Relaxed structures: Fm-3m Au(111) on I4/mmm RbAgO(101)

8 cells of Au(111) on 1 of RbAgO(101), with [21-3] along [1-1-1]; the film is strained by −1.0% and −1.1% in the plane and +1.5% along its normal. The learned potential PET-MAD placed the film on the substrate, for up to three pairs of terminations. DFT then relaxed up to 6 Å on each side of the interface, with the rest of the substrate held and the rest of the film rigid, and the same atoms of each slab alone.

The interface (16 Ag, 40 Au, 16 O and 16 Rb atoms), relaxed in r2SCAN+rVV10:
88
Lattice="7.6112 0 0 1.0843 7.5335 0 0 0 44.8" pbc="T T F"
Rb 5.348 2.73 6.876
O 5.785 4.985 7.966
Rb 1.988 1.783 8.521
Ag 5.737 6.931 8.52
Ag 7.664 4.673 8.666
O 4.638 1.367 9.163
O 1.921 4.353 9.423
Ag 6.516 1.05 9.97
Ag 1.91 6.304 10.059
Rb 4.491 3.999 10.267
O 0.786 0.716 10.739
Rb 3.399 0.487 11.777
Rb 0.936 3.291 11.849
O 3.527 3.056 12.847
Rb 8.551 7.409 13.363
Ag 5.422 2.774 13.567
Ag 3.518 4.971 13.567
O 7.316 2.511 14.292
O 3.527 6.884 14.292
Ag 7.325 4.423 15.018
Ag 5.422 6.62 15.018
Rb 2.292 1.986 15.221
O 7.316 6.338 15.737
Rb 6.383 1.397 16.781
Rb 2.292 6.118 16.781
O 1.359 1.177 17.825
Rb 6.383 5.53 18.341
Ag 3.253 0.895 18.544
Ag 1.35 3.092 18.544
O 5.147 0.632 19.27
O 1.359 5.005 19.27
Ag 5.156 2.544 19.996
Ag 3.253 4.741 19.996
Rb 0.123 0.107 20.199
O 5.147 4.46 20.715
Rb 7.724 4.279 21.717
Rb 5.25 7.056 21.812
O 7.873 6.909 22.77
Rb 4.322 3.479 23.293
Ag 6.906 1.285 23.504
Ag 2.135 6.538 23.488
O 6.902 3.199 24.172
O 3.917 6.014 24.262
Rb 6.579 5.83 25.061
Rb 1.744 3.775 25.313
Ag 2.992 0.212 25.413
O 3.693 2.073 25.973
Ag 6.045 2.386 26.03
Au 1.004 0.049 28.005
Au 3.179 1.966 28.1
Au 4.798 6.647 28.112
Au 7.996 2.835 28.18
Au 7.566 5.657 28.243
Au 5.913 0.878 28.271
Au 5.34 3.893 28.255
Au 2.64 4.823 28.278
Au 2.631 0.387 30.538
Au 7.546 1.291 30.637
Au 4.807 2.246 30.604
Au 2.097 3.17 30.562
Au 6.423 6.954 30.64
Au 6.999 4.119 30.673
Au 4.274 5.085 30.653
Au 1.558 6.033 30.665
Au 4.277 0.679 33.007
Au 1.558 1.621 33.007
Au 6.451 2.562 33.007
Au 3.732 3.504 33.007
Au 1.014 4.446 33.007
Au 5.906 5.387 33.007
Au 3.188 6.329 33.007
Au 8.08 7.271 33.007
Au 1.017 0.047 35.417
Au 5.91 0.989 35.417
Au 3.191 1.931 35.417
Au 0.473 2.872 35.417
Au 5.365 3.814 35.417
Au 2.647 4.756 35.417
Au 7.539 5.697 35.417
Au 4.82 6.639 35.417
Au 2.651 0.363 37.888
Au 7.543 1.305 37.888
Au 4.824 2.247 37.888
Au 2.106 3.188 37.888
Au 6.998 4.13 37.888
Au 4.28 5.072 37.888
Au 1.561 6.013 37.888
Au 6.454 6.955 37.888

The slab of I4/mmm RbAgO(101) alone (16 Ag, 16 O and 16 Rb atoms), relaxed in r2SCAN+rVV10:
48
Lattice="7.6112 0 0 1.0843 7.5335 0 0 0 33.6" pbc="T T F"
Rb 5.348 2.73 6.894
O 5.785 4.985 7.983
Rb 1.988 1.783 8.539
Ag 5.737 6.931 8.537
Ag 7.664 4.673 8.683
O 4.638 1.367 9.181
O 1.921 4.353 9.441
Ag 6.516 1.05 9.988
Ag 1.91 6.304 10.077
Rb 4.491 3.999 10.284
O 0.786 0.716 10.757
Rb 3.399 0.487 11.794
Rb 0.936 3.291 11.867
O 3.527 3.056 12.865
Rb 8.551 7.409 13.381
Ag 5.422 2.774 13.584
Ag 3.518 4.971 13.584
O 7.316 2.511 14.31
O 3.527 6.884 14.31
Ag 7.325 4.423 15.036
Ag 5.422 6.62 15.036
Rb 2.292 1.986 15.239
O 7.316 6.338 15.755
Rb 6.383 1.397 16.799
Rb 2.292 6.118 16.799
O 1.359 1.177 17.843
Rb 6.383 5.53 18.359
Ag 3.253 0.895 18.562
Ag 1.35 3.092 18.562
O 5.147 0.632 19.288
O 1.359 5.005 19.288
Ag 5.156 2.544 20.014
Ag 3.253 4.741 20.014
Rb 0.123 0.107 20.217
O 5.147 4.46 20.733
Rb 7.75 4.217 21.732
Rb 5.274 7.029 21.799
O 7.897 6.804 22.832
Rb 4.187 3.515 23.309
Ag 6.777 1.215 23.508
Ag 2.162 6.483 23.602
O 6.768 3.159 24.154
O 4.037 6.167 24.403
Ag 1.015 2.832 24.93
Rb 6.681 5.744 25.043
Ag 2.928 0.594 25.059
O 2.89 2.528 25.642
Rb 3.302 4.815 26.646

The strained slab of Fm-3m Au(111) alone (40 Au atoms), relaxed in r2SCAN+rVV10:
40
Lattice="7.6112 0 0 1.0843 7.5335 0 0 0 23.04" pbc="T T F"
Au 1.034 0.035 6.679
Au 5.927 0.977 6.679
Au 3.208 1.919 6.679
Au 0.489 2.861 6.679
Au 5.382 3.803 6.679
Au 2.663 4.744 6.679
Au 7.556 5.686 6.679
Au 4.837 6.628 6.679
Au 2.654 0.355 9.125
Au 7.547 1.297 9.125
Au 4.828 2.239 9.125
Au 2.109 3.18 9.125
Au 7.002 4.122 9.126
Au 4.283 5.064 9.125
Au 1.565 6.005 9.125
Au 6.457 6.947 9.125
Au 4.279 0.675 11.523
Au 1.56 1.617 11.523
Au 6.453 2.558 11.523
Au 3.734 3.5 11.523
Au 1.016 4.442 11.523
Au 5.908 5.384 11.523
Au 3.19 6.325 11.523
Au 8.082 7.267 11.523
Au 1.019 0.043 13.933
Au 5.912 0.985 13.933
Au 3.193 1.927 13.933
Au 0.475 2.868 13.933
Au 5.367 3.81 13.933
Au 2.648 4.752 13.933
Au 7.541 5.694 13.933
Au 4.822 6.635 13.933
Au 2.652 0.359 16.404
Au 7.545 1.301 16.404
Au 4.826 2.243 16.404
Au 2.108 3.184 16.404
Au 7 4.126 16.404
Au 4.282 5.068 16.404
Au 1.563 6.009 16.404
Au 6.455 6.951 16.404
